Relaxed surfaces of Ni3In (P63/mmc)

Miller indices refer to the conventional cell with roughly a = 5.3 Å, c = 4.2 Å. A slab's termination, or an adsorbate's site, needn't be the most stable one. Unless it was free, the lattice is the bulk crystal's, which may come from another functional.

A (0001) slab (8 In and 24 Ni atoms), relaxed in RPBE:
32
Lattice="5.4097 0 0 0 9.3993 0 0 0 20.7368" pbc="T T F"
In 0 3.125 6.972
In 2.705 7.824 6.972
Ni 1.296 0.743 7.245
Ni 4.114 0.743 7.245
Ni 2.705 3.212 7.247
Ni 1.409 5.442 7.245
Ni 4 5.442 7.245
Ni 0 7.912 7.247
Ni 0 1.465 9.281
Ni 1.431 3.968 9.284
Ni 3.979 3.968 9.284
Ni 2.705 6.165 9.281
Ni 1.274 8.668 9.284
Ni 4.135 8.668 9.284
In 2.705 1.576 9.353
In 0 6.276 9.353
In 0 3.124 11.384
In 2.705 7.823 11.384
Ni 1.274 0.731 11.453
Ni 4.135 0.731 11.453
Ni 2.705 3.234 11.455
Ni 1.431 5.431 11.453
Ni 3.979 5.431 11.453
Ni 0 7.934 11.455
Ni 0 1.488 13.49
Ni 1.409 3.957 13.492
Ni 4 3.957 13.492
Ni 2.705 6.187 13.49
Ni 1.296 8.657 13.492
Ni 4.114 8.657 13.492
In 2.705 1.575 13.765
In 0 6.274 13.765

A (0001) slab with H added as an adsorbate (1 H, 8 In and 24 Ni atoms, net moment 0.3 μB), relaxed in RPBE with the first 16 atoms held:
33
Lattice="5.4097 0 0 0 9.3993 0 0 0 20.7368" pbc="T T F"
In 0 3.125 5.722
In 2.705 7.824 5.722
Ni 1.296 0.743 5.995
Ni 4.114 0.743 5.995
Ni 2.705 3.212 5.997
Ni 1.409 5.442 5.995
Ni 4 5.442 5.995
Ni 0 7.912 5.997
Ni 0 1.465 8.031
Ni 1.431 3.968 8.034
Ni 3.979 3.968 8.034
Ni 2.705 6.165 8.031
Ni 1.274 8.668 8.034
Ni 4.135 8.668 8.034
In 2.705 1.576 8.103
In 0 6.276 8.103
In 0 3.117 10.143
In 2.705 7.822 10.111
Ni 1.28 0.726 10.204
Ni 4.13 0.726 10.204
Ni 2.705 3.231 10.198
Ni 1.433 5.432 10.204
Ni 3.976 5.432 10.204
Ni 0 7.943 10.222
Ni 0 1.416 12.219
Ni 1.431 3.978 12.227
Ni 3.979 3.978 12.227
Ni 2.705 6.262 12.285
Ni 1.35 8.617 12.285
Ni 4.059 8.617 12.285
In 2.705 1.581 12.496
In 0 6.268 12.502
H 2.705 7.826 13.023

A (0001) slab with H added as an adsorbate (1 H, 8 In and 24 Ni atoms, net moment 0.7 μB), relaxed in RPBE with the first 16 atoms held:
33
Lattice="5.4097 0 0 0 9.3993 0 0 0 20.7368" pbc="T T F"
In 0 3.125 5.722
In 2.705 7.824 5.722
Ni 1.296 0.743 5.995
Ni 4.114 0.743 5.995
Ni 2.705 3.212 5.997
Ni 1.409 5.442 5.995
Ni 4 5.442 5.995
Ni 0 7.912 5.997
Ni 0 1.465 8.031
Ni 1.431 3.968 8.034
Ni 3.979 3.968 8.034
Ni 2.705 6.165 8.031
Ni 1.274 8.668 8.034
Ni 4.135 8.668 8.034
In 2.705 1.576 8.103
In 0 6.276 8.103
In 0 3.132 10.13
In 2.705 7.816 10.129
Ni 1.275 0.732 10.196
Ni 4.135 0.732 10.196
Ni 2.705 3.232 10.198
Ni 1.431 5.431 10.199
Ni 3.979 5.431 10.199
Ni 0 7.935 10.2
Ni 0 1.502 12.221
Ni 1.296 8.654 12.225
Ni 4.114 8.654 12.225
Ni 1.372 3.931 12.28
Ni 4.037 3.931 12.28
Ni 2.705 6.229 12.279
In 2.705 1.562 12.497
In 0 6.281 12.498
H 2.705 4.696 13.006
